Relaxed structures from a DFT study of the coincidence interface of Ir(111) with β-Si3N4(0001)

They can include metastable forms and reference structures, such as a clean host or a free molecule. Learned potentials proposed many of the starting structures, and made any amorphous part.

A slab (Ir99N96Si72), relaxed in r2SCAN with the first 42 atoms held:
267
Lattice="13.5935 0 0 -6.7967 11.7723 0 0 0 31.5996" pbc="T T F"
N 4.53 -0.001 24.146
N 11.347 1.05 24.146
N 2.032 1.418 24.146
N 7.008 1.454 24.146
Si 5.228 1.641 24.146
Si -1.193 2.497 24.146
Si 9.556 3.707 24.146
N 11.327 3.923 24.146
N 4.551 4.974 24.146
N 8.828 5.342 24.146
N 0.212 5.378 24.146
Si -1.568 5.566 24.146
Si 5.603 6.422 24.146
Si 2.759 7.631 24.146
N 4.53 7.847 24.146
N -2.246 8.898 24.146
N 2.032 9.266 24.146
N 7.008 9.302 24.146
Si 5.228 9.49 24.146
Si -1.193 10.346 24.146
Si -4.038 11.555 24.146
N 9.061 -0.001 25.599
Si 10.833 0.216 25.599
Si 7.988 1.425 25.599
Si 1.566 2.281 25.599
N -0.213 2.469 25.599
N 4.763 2.504 25.599
N 9.041 2.872 25.599
N 2.265 3.923 25.599
Si 4.036 4.14 25.599
Si 1.191 5.349 25.599
Si 8.363 6.205 25.599
N -2.034 6.428 25.599
N 6.583 6.393 25.599
N 2.244 6.796 25.599
N 9.061 7.847 25.599
Si -2.761 8.064 25.599
Si 7.988 9.273 25.599
Si 1.566 10.129 25.599
N -0.213 10.317 25.599
N 4.763 10.353 25.599
N -4.553 10.721 25.599
Ir 0.955 0.959 7.015
Ir 3.655 0.956 6.994
Ir 6.402 0.953 6.989
Ir 9.1 0.958 7.021
Ir 11.813 0.958 7.003
Ir -0.417 3.309 6.989
Ir 2.317 3.302 6.997
Ir 5.03 3.304 6.986
Ir 7.754 3.317 6.987
Ir 10.484 3.316 7
Ir -1.761 5.676 6.993
Ir 0.958 5.678 7.004
Ir 3.674 5.68 7.007
Ir 6.388 5.678 6.991
Ir 9.106 5.664 6.992
Ir -3.124 8.018 6.983
Ir -0.401 8.023 6.991
Ir 2.314 8.026 6.996
Ir 5.021 8.025 7.013
Ir 7.734 8.027 6.994
Ir -4.489 10.379 6.985
Ir -1.763 10.367 7.001
Ir 0.941 10.379 6.997
Ir 3.681 10.368 7.012
Ir 6.365 10.363 7.013
Ir 6.401 2.52 9.138
Ir 2.315 4.885 9.14
Ir 7.756 4.888 9.148
Ir -1.765 7.241 9.145
Ir 9.098 7.243 9.124
Ir 2.3 0.173 9.166
Ir 5.023 0.171 9.152
Ir 7.747 0.165 9.169
Ir 10.48 0.168 9.176
Ir 13.175 0.173 9.179
Ir 0.947 2.533 9.162
Ir 3.674 2.522 9.17
Ir 9.124 2.539 9.171
Ir 11.835 2.516 9.168
Ir -0.39 4.886 9.163
Ir 5.03 4.87 9.159
Ir 10.466 4.893 9.174
Ir 0.966 7.246 9.181
Ir 3.652 7.238 9.19
Ir 6.386 7.235 9.182
Ir -3.138 9.588 9.166
Ir -0.422 9.6 9.171
Ir 2.296 9.588 9.185
Ir 5.02 9.598 9.211
Ir 7.738 9.599 9.156
Ir 5.071 1.736 11.343
Ir 7.783 1.747 11.336
Ir -1.741 4.108 11.313
Ir 3.665 4.1 11.341
Ir 6.405 4.094 11.327
Ir 5.02 6.438 11.336
Ir -0.398 6.479 11.343
Ir -3.113 11.143 11.338
Ir -0.395 1.723 11.397
Ir 2.339 1.729 11.38
Ir 10.496 1.741 11.387
Ir 0.975 4.115 11.36
Ir 9.121 4.108 11.378
Ir -3.185 6.507 11.362
Ir 7.766 6.485 11.402
Ir -4.488 8.8 11.383
Ir -1.778 8.841 11.365
Ir 0.915 8.811 11.383
Ir 3.641 8.804 11.371
Ir 6.375 8.801 11.372
Ir -5.856 11.187 11.367
Ir -0.406 11.172 11.418
Ir 2.307 11.157 11.356
Ir 2.292 6.458 11.491
Ir 5.03 11.133 11.476
Ir -1.803 5.748 13.393
Ir 3.785 0.866 13.477
Ir 9.161 0.948 13.505
Ir -0.354 3.232 13.541
Ir 2.336 3.299 13.509
Ir 6.412 5.64 13.517
Ir -0.48 8.018 13.53
Ir 4.949 7.959 13.488
Ir -4.508 10.398 13.491
Ir 11.775 0.9 13.622
Ir 6.586 0.986 13.551
Ir 5.082 3.239 13.587
Ir 7.813 3.333 13.584
Ir 10.558 3.359 13.585
Ir 3.697 5.529 13.645
Ir 9.094 5.771 13.638
Ir -3.109 8.165 13.63
Ir 1.046 0.995 13.682
Ir 0.865 5.599 13.687
Ir 7.7 8.073 13.694
Ir 0.785 10.332 13.736
Ir 6.424 10.39 13.669
Ir 2.191 7.979 13.818
Ir 3.612 10.32 13.799
N 2.094 9.616 15.134
Si -1.092 10.328 15.332
N 4.473 0.037 15.419
N -2.123 8.857 15.385
Si 5.175 1.761 15.527
N 6.984 9.247 15.478
Si -4.098 11.477 15.541
N 11.562 1.054 15.642
N 1.82 1.204 15.611
N 6.833 1.369 15.624
Si -1.19 2.532 15.628
Si 9.365 3.732 15.596
N 0.146 5.366 15.644
N 8.96 5.378 15.642
Si -1.572 5.464 15.621
Si 5.769 6.315 15.603
Si 3.193 6.881 15.634
N 4.73 7.807 15.612
Si 5.202 9.499 15.566
N 11.182 3.826 15.661
N 4.248 5.385 15.781
N 9.08 0.026 16.819
Si 1.567 10.191 16.805
Si 10.852 0.194 16.923
Si 7.96 1.395 16.912
Si 1.498 2.257 16.938
N 2.211 3.879 16.876
N -4.496 7.875 16.853
Si -2.724 8.041 16.855
Si 8.038 9.27 16.908
N -0.202 10.297 16.869
N -0.212 2.557 17.047
N 4.684 2.564 16.984
N 8.945 2.848 17.005
Si 3.923 4.145 16.995
Si 1.161 5.3 16.995
Si 8.422 6.261 16.982
N -2.069 6.411 16.986
N 2.222 6.719 17.036
N 4.75 10.34 16.999
N -4.516 10.656 17.004
N 6.662 6.344 17.055
N 4.535 0 18.302
N 4.525 7.825 18.35
N -2.236 8.882 18.332
N 2.034 9.295 18.284
Si -1.209 10.326 18.319
N 11.328 1.039 18.397
N 2.022 1.416 18.395
N 6.998 1.421 18.391
Si 5.241 1.63 18.384
Si -1.241 2.487 18.433
Si 9.533 3.73 18.41
N 11.301 3.917 18.376
N 4.519 4.963 18.432
N 0.191 5.355 18.441
N 8.863 5.367 18.427
Si -1.571 5.543 18.422
Si 5.577 6.387 18.433
Si 2.744 7.668 18.385
N 7.026 9.273 18.364
Si 5.26 9.449 18.404
Si -4.027 11.578 18.396
Si 10.822 0.178 19.829
Si 8.005 1.426 19.824
Si 1.536 2.295 19.834
N -0.233 2.46 19.849
N 4.764 2.486 19.83
N 9.028 2.879 19.838
N 2.257 3.923 19.825
N -2.035 6.425 19.839
N 2.226 6.83 19.828
N -4.529 7.85 19.805
Si -2.763 8.042 19.797
Si 8.021 9.28 19.817
Si 1.539 10.148 19.769
N -0.228 10.306 19.773
N 4.771 10.331 19.826
N -4.541 10.727 19.826
N 2.26 11.766 19.789
Si 4.023 4.099 19.859
Si 1.212 5.364 19.853
Si 8.348 6.226 19.851
N 6.573 6.384 19.854
N -2.258 8.889 21.247
N 2.026 9.291 21.234
Si -1.22 10.33 21.232
N -2.264 11.765 21.233
N 11.326 1.035 21.272
N 2.031 1.432 21.274
N 7.021 1.436 21.272
Si 5.254 1.609 21.262
Si -1.233 2.482 21.277
Si 9.558 3.738 21.27
N 11.322 3.922 21.257
N 4.533 4.961 21.288
N 0.222 5.372 21.289
N 8.83 5.359 21.286
Si -1.548 5.545 21.272
Si 5.566 6.408 21.28
Si 2.76 7.673 21.26
N 4.527 7.845 21.252
N 7.025 9.294 21.262
Si 5.255 9.462 21.266
Si -4.028 11.585 21.262
Si 10.825 0.172 22.717
Si 8.025 1.437 22.715
Si 1.532 2.304 22.717
N -0.227 2.466 22.687
N 4.767 2.488 22.681
N 9.045 2.879 22.685
N 2.263 3.922 22.745
Si 4.029 4.093 22.725
Si 1.23 5.368 22.722
Si 8.332 6.233 22.722
N -2.031 6.422 22.686
N 6.573 6.397 22.689
N 2.248 6.813 22.68
N -4.531 7.851 22.735
Si -2.763 8.03 22.704
Si 8.026 9.291 22.712
Si 1.531 10.15 22.698
N -0.229 10.312 22.665
N 4.768 10.339 22.681
N -4.544 10.73 22.681
N 2.263 11.768 22.734

A slab (Ir99N96Si72), relaxed in r2SCAN with the first 42 atoms held:
267
Lattice="13.5935 0 0 -6.7967 11.7723 0 0 0 31.5996" pbc="T T F"
N 4.53 -0.001 24.146
N 11.347 1.05 24.146
N 2.032 1.418 24.146
N 7.008 1.454 24.146
Si 5.228 1.641 24.146
Si -1.193 2.497 24.146
Si 9.556 3.707 24.146
N 11.327 3.923 24.146
N 4.551 4.974 24.146
N 8.828 5.342 24.146
N 0.212 5.378 24.146
Si -1.568 5.566 24.146
Si 5.603 6.422 24.146
Si 2.759 7.631 24.146
N 4.53 7.847 24.146
N -2.246 8.898 24.146
N 2.032 9.266 24.146
N 7.008 9.302 24.146
Si 5.228 9.49 24.146
Si -1.193 10.346 24.146
Si -4.038 11.555 24.146
N 9.061 -0.001 25.599
Si 10.833 0.216 25.599
Si 7.988 1.425 25.599
Si 1.566 2.281 25.599
N -0.213 2.469 25.599
N 4.763 2.504 25.599
N 9.041 2.872 25.599
N 2.265 3.923 25.599
Si 4.036 4.14 25.599
Si 1.191 5.349 25.599
Si 8.363 6.205 25.599
N -2.034 6.428 25.599
N 6.583 6.393 25.599
N 2.244 6.796 25.599
N 9.061 7.847 25.599
Si -2.761 8.064 25.599
Si 7.988 9.273 25.599
Si 1.566 10.129 25.599
N -0.213 10.317 25.599
N 4.763 10.353 25.599
N -4.553 10.721 25.599
Ir 0.93 1.066 6.969
Ir 3.642 1.057 6.97
Ir 6.388 1.052 6.965
Ir 9.102 1.066 6.978
Ir 11.798 1.053 6.978
Ir -0.416 3.409 6.981
Ir 2.301 3.397 6.976
Ir 5.016 3.398 6.964
Ir 7.733 3.406 6.981
Ir 10.467 3.428 6.98
Ir -1.78 5.767 6.966
Ir 0.943 5.774 6.985
Ir 3.66 5.774 6.989
Ir 6.374 5.777 6.974
Ir 9.102 5.755 6.974
Ir -3.139 8.125 6.972
Ir -0.408 8.123 6.973
Ir 2.302 8.122 6.975
Ir 5.008 8.119 6.992
Ir 7.716 8.118 6.971
Ir -4.504 10.474 6.956
Ir -1.775 10.463 6.969
Ir 0.933 10.476 6.975
Ir 3.665 10.467 6.986
Ir 6.352 10.46 6.988
Ir 2.269 0.281 9.115
Ir 5.006 0.281 9.127
Ir 7.741 0.272 9.136
Ir 13.159 0.273 9.149
Ir 0.93 2.63 9.145
Ir 6.38 2.613 9.126
Ir 9.115 2.634 9.149
Ir -0.408 4.991 9.147
Ir 2.304 4.978 9.129
Ir 5.013 4.96 9.138
Ir 7.742 4.988 9.129
Ir -1.776 7.345 9.127
Ir 9.082 7.338 9.104
Ir -3.154 9.688 9.134
Ir -0.43 9.7 9.143
Ir 7.721 9.693 9.13
Ir 10.462 0.267 9.152
Ir 3.657 2.615 9.153
Ir 11.818 2.615 9.15
Ir 10.459 4.998 9.16
Ir 0.954 7.339 9.155
Ir 3.641 7.329 9.169
Ir 6.375 7.326 9.165
Ir 2.29 9.685 9.163
Ir 5.007 9.69 9.185
Ir 7.772 1.859 11.32
Ir -1.751 4.204 11.303
Ir 0.955 4.212 11.349
Ir 3.652 4.167 11.344
Ir 6.394 4.181 11.307
Ir 5.008 6.522 11.318
Ir -3.192 6.607 11.344
Ir -0.416 6.578 11.316
Ir 0.922 8.898 11.347
Ir 3.636 8.89 11.348
Ir -5.871 11.284 11.347
Ir -3.198 11.28 11.257
Ir 2.299 11.256 11.328
Ir -0.414 1.817 11.383
Ir 2.304 1.825 11.359
Ir 5.027 1.835 11.362
Ir 10.486 1.838 11.364
Ir 9.113 4.209 11.357
Ir 7.758 6.577 11.389
Ir -4.496 8.885 11.351
Ir 6.363 8.891 11.352
Ir -1.788 8.967 11.361
Ir 5.014 11.223 11.446
Ir -0.394 11.292 11.359
Ir 2.282 6.545 11.472
Ir -1.821 5.861 13.395
Ir -4.529 10.487 13.446
Ir -1.872 10.82 13.424
Ir 6.616 1.068 13.546
Ir 9.173 1.051 13.492
Ir -0.363 3.312 13.531
Ir 2.308 3.372 13.485
Ir 7.797 3.431 13.54
Ir 6.406 5.715 13.499
Ir 4.944 8.034 13.47
Ir -0.436 8.088 13.514
Ir 11.763 0.98 13.604
Ir 1.04 1.058 13.631
Ir 5.031 3.275 13.565
Ir 10.547 3.455 13.566
Ir 3.689 5.59 13.629
Ir 9.093 5.874 13.64
Ir 6.39 10.475 13.635
Ir 0.839 5.697 13.666
Ir 7.699 8.167 13.674
Ir -3.083 8.279 13.672
Ir 0.877 10.422 13.688
Ir 2.2 8.039 13.814
Ir 3.588 10.386 13.794
N 2.097 9.667 15.13
N -2.307 11.75 15.402
N 1.938 1.347 15.503
Si 5.145 1.747 15.461
N -2.193 8.791 15.542
N 6.99 9.286 15.453
Si 5.212 9.535 15.546
Si -1.205 10.222 15.528
Si -4.092 11.556 15.457
N 11.54 1.1 15.631
N 6.814 1.369 15.617
Si -1.202 2.574 15.613
Si 9.351 3.776 15.582
N 11.171 3.873 15.644
N 0.128 5.412 15.636
N 8.947 5.425 15.635
Si -1.593 5.513 15.624
Si 5.762 6.346 15.594
Si 3.192 6.912 15.624
N 4.731 7.842 15.597
N 4.249 5.41 15.766
N 9.075 0.052 16.824
Si 1.582 10.214 16.82
Si 10.849 0.218 16.911
Si 7.948 1.42 16.895
Si 1.515 2.297 16.898
N 4.67 2.559 16.95
N 2.208 3.92 16.865
N -4.538 7.893 16.905
Si 8.033 9.318 16.89
N -0.187 10.275 16.923
N -4.546 10.73 16.936
N -0.205 2.562 17.022
N 8.934 2.876 16.985
Si 3.924 4.155 16.973
Si 1.152 5.332 16.984
Si 8.394 6.277 16.992
N -2.103 6.394 17.028
N 2.218 6.75 17.024
Si -2.781 8.005 16.951
N 4.749 10.362 16.984
N 6.643 6.352 17.05
N 4.531 0.005 18.294
N 4.525 7.839 18.344
N 2.048 9.312 18.291
N 11.33 1.046 18.39
N 2.023 1.441 18.362
N 6.995 1.434 18.38
Si 5.236 1.64 18.359
Si -1.234 2.487 18.42
Si 9.529 3.738 18.402
N 11.301 3.909 18.378
N 4.518 4.966 18.419
N 0.189 5.368 18.438
N 8.851 5.373 18.427
Si -1.576 5.533 18.44
Si 5.568 6.395 18.429
Si 2.747 7.681 18.384
N -2.254 8.886 18.386
N 7.023 9.306 18.351
Si 5.258 9.468 18.393
Si -1.22 10.327 18.367
Si -4.039 11.599 18.36
N 9.055 0.004 19.787
Si 10.821 0.186 19.822
Si 8 1.434 19.815
Si 1.538 2.304 19.816
N -0.231 2.462 19.839
N 4.761 2.489 19.816
N 9.025 2.885 19.831
N 2.256 3.931 19.819
Si 4.022 4.102 19.849
Si 1.211 5.371 19.849
N 6.567 6.391 19.85
N 2.226 6.838 19.823
N 9.056 7.855 19.822
Si -2.771 8.039 19.835
Si 8.017 9.292 19.806
Si 1.545 10.158 19.778
N -0.225 10.311 19.797
N 4.766 10.338 19.821
N -4.546 10.742 19.799
Si 8.341 6.23 19.854
N -2.042 6.42 19.856
N 4.526 7.849 21.25
N 2.029 9.296 21.237
Si -1.222 10.334 21.249
Si -4.032 11.59 21.247
N -2.266 11.767 21.229
N 11.326 1.037 21.268
N 2.031 1.437 21.26
N 7.019 1.44 21.266
Si 5.252 1.613 21.253
Si -1.231 2.482 21.271
Si 9.556 3.739 21.267
N 11.323 3.921 21.258
N 4.532 4.963 21.282
N 0.223 5.374 21.288
N 8.825 5.359 21.286
Si -1.548 5.542 21.281
Si 5.563 6.411 21.278
Si 2.76 7.677 21.259
N -2.26 8.892 21.271
N 7.024 9.303 21.255
Si 5.254 9.468 21.26
Si 10.826 0.174 22.714
Si 8.022 1.439 22.711
Si 1.534 2.303 22.711
N -0.226 2.465 22.683
N 4.767 2.488 22.677
N 9.044 2.88 22.683
N 2.264 3.922 22.743
Si 4.03 4.093 22.722
Si 1.231 5.368 22.721
Si 8.329 6.233 22.723
N -2.033 6.421 22.691
N 6.571 6.398 22.688
N 2.248 6.814 22.678
N 9.059 7.851 22.74
Si -2.767 8.027 22.716
Si 8.024 9.294 22.708
Si 1.534 10.154 22.701
N -0.226 10.316 22.673
N 4.768 10.341 22.68
N -4.546 10.735 22.672
N 2.263 11.771 22.733

A slab (Ir100N96Si72), relaxed in r2SCAN with the first 42 atoms held:
268
Lattice="13.5935 0 0 -6.7967 11.7723 0 0 0 31.5996" pbc="T T F"
N 4.53 -0.001 24.146
N 11.347 1.05 24.146
N 2.032 1.418 24.146
N 7.008 1.454 24.146
Si 5.228 1.641 24.146
Si -1.193 2.497 24.146
Si 9.556 3.707 24.146
N 11.327 3.923 24.146
N 4.551 4.974 24.146
N 8.828 5.342 24.146
N 0.212 5.378 24.146
Si -1.568 5.566 24.146
Si 5.603 6.422 24.146
Si 2.759 7.631 24.146
N 4.53 7.847 24.146
N -2.246 8.898 24.146
N 2.032 9.266 24.146
N 7.008 9.302 24.146
Si 5.228 9.49 24.146
Si -1.193 10.346 24.146
Si -4.038 11.555 24.146
N 9.061 -0.001 25.599
Si 10.833 0.216 25.599
Si 7.988 1.425 25.599
Si 1.566 2.281 25.599
N -0.213 2.469 25.599
N 4.763 2.504 25.599
N 9.041 2.872 25.599
N 2.265 3.923 25.599
Si 4.036 4.14 25.599
Si 1.191 5.349 25.599
Si 8.363 6.205 25.599
N -2.034 6.428 25.599
N 6.583 6.393 25.599
N 2.244 6.796 25.599
N 9.061 7.847 25.599
Si -2.761 8.064 25.599
Si 7.988 9.273 25.599
Si 1.566 10.129 25.599
N -0.213 10.317 25.599
N 4.763 10.353 25.599
N -4.553 10.721 25.599
Ir 3.803 0.999 6.926
Ir 6.551 1.002 6.92
Ir 9.271 1.013 6.932
Ir 11.975 0.998 6.941
Ir -0.261 3.349 6.932
Ir 2.462 3.336 6.943
Ir 5.179 3.347 6.927
Ir 7.906 3.359 6.931
Ir 10.631 3.357 6.944
Ir -1.613 5.699 6.908
Ir 1.103 5.703 6.926
Ir 6.535 5.719 6.943
Ir 9.255 5.702 6.939
Ir -2.981 8.057 6.921
Ir -0.253 8.056 6.907
Ir 2.469 8.062 6.922
Ir 7.88 8.066 6.943
Ir -4.347 10.418 6.924
Ir -1.619 10.411 6.913
Ir 1.099 10.418 6.915
Ir 3.836 10.413 6.943
Ir 1.095 1.005 6.95
Ir 3.823 5.717 6.953
Ir 5.173 8.065 6.963
Ir 6.518 10.408 6.966
Ir 2.441 0.215 9.096
Ir 5.173 0.223 9.066
Ir 7.915 0.223 9.066
Ir 10.634 0.215 9.115
Ir 13.326 0.215 9.141
Ir 1.095 2.565 9.122
Ir 3.819 2.565 9.111
Ir 6.547 2.567 9.085
Ir 9.272 2.579 9.118
Ir 11.983 2.556 9.113
Ir -0.247 4.92 9.104
Ir 2.459 4.921 9.083
Ir 5.177 4.91 9.107
Ir 7.9 4.931 9.103
Ir 10.613 4.933 9.116
Ir -1.621 7.264 9.053
Ir 1.12 7.274 9.087
Ir 3.805 7.271 9.132
Ir 6.535 7.275 9.142
Ir 9.243 7.28 9.076
Ir -2.999 9.625 9.09
Ir -0.265 9.634 9.053
Ir 2.463 9.63 9.102
Ir 7.888 9.636 9.114
Ir 5.176 9.636 9.156
Ir -0.257 6.506 11.249
Ir -1.616 8.836 11.218
Ir -2.977 11.191 11.239
Ir 2.479 1.765 11.33
Ir 5.2 1.79 11.29
Ir 7.92 1.789 11.281
Ir 10.641 1.791 11.34
Ir 1.108 4.15 11.314
Ir 3.803 4.135 11.289
Ir 6.547 4.133 11.287
Ir -1.601 4.153 11.27
Ir 9.262 4.152 11.33
Ir -3.041 6.542 11.311
Ir 5.163 6.472 11.295
Ir -4.345 8.837 11.34
Ir 1.091 8.843 11.251
Ir 3.796 8.837 11.305
Ir 6.519 8.841 11.337
Ir -5.703 11.219 11.336
Ir -0.203 11.243 11.252
Ir 2.47 11.202 11.267
Ir -0.262 1.768 11.362
Ir 2.43 6.49 11.434
Ir 7.911 6.524 11.368
Ir 5.176 11.173 11.427
Ir -1.498 10.413 13.291
Ir -1.668 5.824 13.363
Ir -0.287 8.042 13.411
Ir 5.079 7.993 13.449
Ir 3.924 0.916 13.505
Ir 6.706 0.981 13.54
Ir 9.294 0.992 13.452
Ir -0.233 3.275 13.527
Ir 2.464 3.336 13.453
Ir 5.216 3.283 13.54
Ir 7.943 3.359 13.528
Ir 10.68 3.417 13.528
Ir 6.534 5.68 13.496
Ir 1.148 10.39 13.501
Ir -4.333 10.453 13.472
Ir 11.909 0.935 13.596
Ir 1.164 1.046 13.617
Ir 3.811 5.562 13.591
Ir 9.217 5.812 13.618
Ir 7.838 8.115 13.636
Ir 6.572 10.424 13.621
Ir 0.982 5.635 13.676
Ir -2.942 8.197 13.695
Ir 2.326 7.995 13.759
Ir 3.784 10.349 13.778
N 2.175 9.644 15.08
Si 5.187 1.821 15.53
N 7.033 9.29 15.461
Si 5.262 9.515 15.548
N 4.339 0.192 15.605
N 11.588 1.085 15.617
N 1.711 1.232 15.609
N 6.821 1.327 15.611
Si -1.166 2.57 15.606
Si 9.39 3.75 15.557
N 11.207 3.861 15.613
N 0.165 5.402 15.62
N 8.999 5.406 15.627
Si -1.56 5.512 15.607
Si 5.799 6.305 15.576
Si 3.239 6.895 15.612
N 4.792 7.817 15.578
N -2.317 8.893 15.596
Si -1.415 10.381 15.557
Si -4.188 11.547 15.569
N 4.27 5.398 15.755
N 9.087 0.038 16.788
Si 1.559 10.212 16.762
Si 10.871 0.207 16.893
Si 7.964 1.408 16.887
Si 1.48 2.29 16.935
N 2.219 3.903 16.867
N 9.043 7.856 16.935
Si 8.029 9.277 16.924
N -0.231 10.32 16.861
N -0.221 2.608 17.05
N 4.725 2.627 16.99
N 8.956 2.863 16.972
Si 3.928 4.178 16.993
Si 1.171 5.326 16.977
Si 8.404 6.242 16.984
N 6.653 6.315 17.047
N -2.077 6.406 17.004
N 2.243 6.742 17.003
Si -2.801 8.011 16.963
N 4.777 10.354 16.978
N -4.555 10.68 17.017
N 4.534 0.008 18.32
N 4.524 7.843 18.333
N 2.02 9.31 18.252
N 11.33 1.044 18.38
N 2.022 1.437 18.386
N 7.006 1.432 18.375
Si 5.248 1.65 18.377
Si -1.248 2.498 18.428
Si 9.532 3.73 18.398
N 11.295 3.919 18.379
N 4.501 4.993 18.436
N 0.198 5.376 18.428
N 8.854 5.358 18.428
Si -1.57 5.54 18.427
Si 5.573 6.4 18.426
Si 2.744 7.685 18.365
N -2.252 8.884 18.396
N 7.016 9.276 18.375
Si 5.259 9.464 18.396
Si -1.215 10.324 18.355
Si -4.038 11.592 18.401
N 9.057 0 19.776
Si 10.821 0.185 19.816
Si 8.006 1.431 19.813
Si 1.534 2.306 19.831
N -0.236 2.466 19.845
N 4.767 2.497 19.826
N 9.03 2.878 19.83
N 2.254 3.934 19.824
Si 1.212 5.377 19.844
N -2.037 6.42 19.849
N 6.569 6.391 19.849
N 2.224 6.845 19.812
N -4.532 7.85 19.833
Si -2.767 8.038 19.84
Si 8.017 9.281 19.823
Si 1.543 10.156 19.757
N -0.223 10.31 19.787
N 4.764 10.337 19.821
N -4.549 10.735 19.83
Si 4.019 4.111 19.856
Si 8.344 6.226 19.851
N 4.526 7.849 21.246
N 2.029 9.297 21.225
Si -1.22 10.334 21.245
N -2.265 11.769 21.235
N 11.325 1.036 21.265
N 2.032 1.439 21.271
N 7.022 1.438 21.264
Si 5.255 1.615 21.259
Si -1.233 2.483 21.274
Si 9.557 3.737 21.265
N 11.322 3.921 21.259
N 4.531 4.966 21.289
N 0.223 5.378 21.284
N 8.825 5.356 21.286
Si -1.548 5.541 21.276
Si 5.565 6.413 21.277
Si 2.759 7.679 21.251
N -2.255 8.892 21.274
N 7.021 9.298 21.266
Si 5.252 9.467 21.261
Si -4.031 11.59 21.263
Si 10.826 0.174 22.713
Si 8.024 1.438 22.711
Si 1.532 2.306 22.716
N -0.227 2.466 22.686
N 4.768 2.49 22.68
N 9.045 2.879 22.683
N 2.263 3.925 22.745
Si 4.029 4.095 22.724
Si 1.231 5.371 22.719
Si 8.33 6.232 22.722
N -2.033 6.42 22.689
N 6.571 6.399 22.688
N 2.248 6.817 22.674
N -4.533 7.85 22.742
Si -2.766 8.026 22.717
Si 8.024 9.292 22.713
Si 1.535 10.152 22.695
N -0.224 10.316 22.67
N 4.767 10.341 22.68
N -4.546 10.732 22.681
N 2.264 11.77 22.73
